Relaxed point defects in Cs2VSe3 (Cmcm)

Each is one defect in a periodic cell, named by the atoms that it adds and removes. Nearby atoms may have rearranged, and its site needn't be the most stable one. Unless it was free, the lattice is the bulk crystal's, which may come from another functional.

One V vacancy (Cs24Se36V11, net moment 11 μB), relaxed in r2SCAN+rVV10:
71
Lattice="12.596 0 0 0 0 13.5711 -18.894 -14.1159 0" pbc="T T T"
Se -14.216 -14.074 0
Se -10.974 -14.072 0
Se -1.623 -4.725 0.001
Se 1.625 -4.726 0.001
V -12.596 -13.282 1.697
Cs -8.248 -12.352 1.697
Cs -4.35 -12.356 1.697
Se -12.596 -10.993 1.696
Se -6.293 -9.182 1.697
Cs -1.953 -7.894 1.697
Cs 1.958 -7.896 1.697
V 0.001 -3.924 1.697
Cs 4.255 -3.025 1.697
Cs 8.344 -3.019 1.697
Se 0.001 -1.621 1.697
Se -14.216 -14.074 3.394
Se -10.974 -14.071 3.394
Se -1.623 -4.725 3.393
Se 1.625 -4.726 3.392
Se -8.018 -9.323 3.624
Se -4.57 -9.325 3.628
Se 6.302 -3.121 4.97
Se -6.3 -12.5 5.101
Se 0 -7.792 5.13
V 0.001 -5.497 5.096
Cs -1.945 -1.54 5.07
Cs 1.941 -1.541 5.068
V 6.3 -0.812 5.057
Cs -14.523 -10.996 5.166
Cs -10.66 -10.992 5.166
V -6.297 -10.197 5.154
Cs -8.284 -6.251 5.277
Cs -4.309 -6.252 5.278
Se -7.922 -9.422 6.846
Se -4.668 -9.427 6.844
Se -1.606 -4.668 6.791
Se 1.608 -4.668 6.79
Se 4.688 -0.055 6.783
Se 7.908 -0.051 6.784
V -12.597 -13.371 8.482
Cs -8.259 -12.56 8.483
Cs -4.334 -12.563 8.482
Se -12.597 -11.068 8.483
V -6.294 -8.597 8.482
Cs -1.935 -7.837 8.483
Cs 1.938 -7.838 8.483
Se -6.29 -6.267 8.482
V 0.001 -3.865 8.483
Cs 4.347 -3.157 8.482
Cs 8.253 -3.152 8.482
Se 0 -1.572 8.483
Se -7.922 -9.422 10.119
Se -4.669 -9.427 10.12
Se -1.607 -4.669 10.174
Se 1.609 -4.668 10.175
Se 4.688 -0.055 10.181
Se 7.908 -0.052 10.181
Cs -8.284 -6.252 11.688
Cs -4.309 -6.253 11.687
Cs -14.523 -10.996 11.799
Cs -10.661 -10.992 11.798
V -6.298 -10.197 11.812
Se 0 -7.792 11.834
Se -6.3 -12.501 11.863
V 0.001 -5.497 11.868
Cs -1.945 -1.541 11.895
Cs 1.941 -1.541 11.897
V 6.299 -0.812 11.908
Se 6.302 -3.121 11.995
Se -8.019 -9.323 13.341
Se -4.57 -9.326 13.338
